Relaxed structures: P63/mmc Ti2AlC(0001) on Fd-3m LaNi2(111)

3 cells of Ti2AlC(0001) on 1 of LaNi2(111), with [01-10] along [10-1]; the film is strained by −2.7% and −2.7% in the plane and +1.4% along its normal. The learned potential PET-MAD placed the film on the substrate, for up to three pairs of terminations. DFT then relaxed up to 6 Å on each side of the interface, with the rest of the substrate held and the rest of the film rigid, and the same atoms of each slab alone.

The interface (6 Al, 6 C, 6 La, 12 Ni and 12 Ti atoms), relaxed in r2SCAN+rVV10:
42
Lattice="5.1454 0 0 -2.5727 4.4561 0 0 0 40.32" pbc="T T F"
La 0.014 0.01 7.394
Ni -1.26 2.237 8.919
Ni 1.276 2.239 8.918
Ni 0.013 4.435 8.92
La -2.566 4.451 10.503
Ni 0.005 2.968 11.012
La 2.575 1.481 11.517
Ni 0 1.485 13.08
Ni -1.286 3.713 13.08
Ni 1.286 3.713 13.08
La 2.576 1.486 14.699
Ni -0.001 0.003 15.151
La -0.009 2.975 15.678
Ni 1.285 0.718 17.239
Ni 3.893 0.741 17.236
Ni 2.56 2.992 17.24
La 0.008 2.963 18.801
Ni 2.588 1.488 19.311
Ti 1.727 0.082 21.445
Ti 1.732 2.985 21.45
Ti 4.242 1.522 21.452
C 3.422 0.039 22.632
C 0.85 1.534 22.632
C -1.718 3.016 22.629
Ti -0.005 0.045 23.791
Ti 2.566 1.529 23.817
Ti -0.007 3.013 23.81
Al 1.706 0.043 26.094
Al -0.866 1.528 26.094
Al 1.706 3.013 26.094
Ti -0.006 0.039 28.363
Ti 2.566 1.524 28.363
Ti -0.007 3.01 28.363
C 3.424 0.037 29.533
C 0.851 1.523 29.533
C -1.722 3.008 29.533
Ti 1.708 0.038 30.714
Ti -0.864 1.524 30.714
Ti 1.708 3.009 30.714
Al 0 0.037 32.972
Al 2.573 1.523 32.972
Al 0 3.008 32.972

The strained slab of P63/mmc Ti2AlC(0001) alone (6 Al, 6 C and 12 Ti atoms), relaxed in r2SCAN+rVV10:
24
Lattice="5.1454 0 0 -2.5727 4.4561 0 0 0 25.6" pbc="T T F"
Ti 1.712 0.044 7.042
Ti -0.861 1.53 7.042
Ti 1.711 3.015 7.042
C 3.426 0.043 8.203
C 0.853 1.528 8.203
C -1.72 3.014 8.203
Ti -0.004 0.044 9.386
Ti 2.569 1.53 9.386
Ti -0.004 3.015 9.386
Al 1.709 0.044 11.673
Al -0.864 1.53 11.673
Al 1.709 3.015 11.673
Ti -0.004 0.041 13.943
Ti 2.569 1.526 13.943
Ti -0.004 3.011 13.943
C 3.426 0.039 15.112
C 0.853 1.524 15.112
C -1.72 3.01 15.112
Ti 1.711 0.04 16.293
Ti -0.862 1.525 16.293
Ti 1.711 3.01 16.293
Al 0.002 0.039 18.551
Al 2.575 1.524 18.551
Al 0.002 3.01 18.551

The interface (6 Al, 6 C, 6 La, 12 Ni and 12 Ti atoms), relaxed in r2SCAN+rVV10:
42
Lattice="5.1454 0 0 -2.5727 4.4561 0 0 0 38.4" pbc="T T F"
La 0.014 0.01 6.617
Ni -1.26 2.237 8.142
Ni 1.276 2.239 8.142
Ni 0.013 4.435 8.144
La -2.566 4.451 9.726
Ni 0.005 2.968 10.236
La 2.575 1.481 10.74
Ni 0 1.485 12.303
Ni -1.286 3.713 12.303
Ni 1.286 3.713 12.303
La 2.573 1.487 13.902
Ni 5.141 0.004 14.36
La -0.004 2.976 14.937
Ni 1.26 0.72 16.448
Ni 3.898 0.719 16.447
Ni 2.583 3.005 16.448
La 0.004 2.966 18.178
Ni 2.576 1.482 18.359
Al 1.333 0.688 20.322
Al 3.889 0.791 20.313
Al 2.521 2.953 20.322
Ti 0.005 2.966 22.425
Ti -2.566 4.449 22.633
Ti 2.576 1.48 22.672
C 0.851 1.493 23.76
C -1.694 2.969 23.76
C 0.857 4.433 23.756
Ti -0.845 1.489 24.926
Ti 1.708 2.969 24.927
Ti -0.846 4.441 24.928
Al 2.579 1.483 27.218
Al 0.007 2.968 27.218
Al -2.566 4.453 27.218
Ti -0.851 1.482 29.492
Ti 1.722 2.967 29.492
Ti -0.851 4.453 29.492
C 0.863 1.481 30.66
C -1.709 2.966 30.66
C 0.863 4.452 30.66
Ti 2.577 1.481 31.844
Ti 0.004 2.966 31.844
Ti -2.569 4.451 31.844

The strained slab of P63/mmc Ti2AlC(0001) alone (6 Al, 6 C and 12 Ti atoms), relaxed in r2SCAN+rVV10:
24
Lattice="5.1454 0 0 -2.5727 4.4561 0 0 0 25.6" pbc="T T F"
Al -0.851 1.48 7.038
Al 1.722 2.965 7.037
Al -0.85 4.451 7.037
Ti 2.578 1.477 9.296
Ti 0.005 2.962 9.296
Ti -2.568 4.447 9.296
C 0.862 1.476 10.475
C -1.71 2.962 10.475
C 0.862 4.447 10.475
Ti -0.852 1.478 11.636
Ti 1.721 2.963 11.636
Ti -0.852 4.449 11.636
Al 2.577 1.478 13.927
Al 0.005 2.963 13.927
Al -2.568 4.449 13.927
Ti -0.853 1.478 16.201
Ti 1.72 2.963 16.201
Ti -0.853 4.448 16.201
C 0.861 1.476 17.369
C 3.434 2.962 17.369
C 0.861 4.447 17.369
Ti 2.575 1.476 18.553
Ti 0.002 2.962 18.553
Ti 2.575 4.447 18.553

The interface (6 Al, 6 C, 6 La, 12 Ni and 12 Ti atoms), relaxed in r2SCAN+rVV10:
42
Lattice="5.1454 0 0 -2.5727 4.4561 0 0 0 40.32" pbc="T T F"
La 2.577 1.48 7.274
Ni 0.01 2.978 7.352
Ni 0.005 1.422 9.108
Ni -1.337 3.738 9.11
Ni 1.344 3.739 9.113
La 2.579 1.477 10.567
Ni -2.568 4.452 11.201
La 0.004 2.964 11.652
Ni 1.286 0.743 13.232
Ni 3.859 0.743 13.232
Ni 2.573 2.971 13.232
La -0.008 2.972 14.79
Ni 2.57 1.491 15.299
La 5.132 0.007 15.933
Ni -1.263 2.29 17.342
Ni 1.347 2.311 17.341
Ni 2.635 0.065 17.356
La 0.418 0.419 19.128
Ti 2.675 1.647 21.749
Ti 0.104 3.13 21.738
Ti 0.111 0.163 21.86
C 1.81 3.115 22.943
C 1.838 0.162 22.959
C -0.76 1.663 22.954
Ti 3.532 0.161 24.127
Ti 0.965 1.652 24.134
Ti -1.608 3.129 24.129
Al 0.103 0.161 26.419
Al 2.676 1.646 26.419
Al 0.103 3.131 26.419
Ti 3.536 0.157 28.688
Ti 0.963 1.643 28.688
Ti -1.61 3.128 28.688
C 1.82 0.156 29.858
C -0.753 1.641 29.858
C 1.82 3.126 29.858
Ti 0.105 0.156 31.038
Ti 2.678 1.642 31.038
Ti 0.105 3.127 31.038
Al 3.542 0.156 33.297
Al 0.969 1.641 33.297
Al -1.603 3.126 33.297
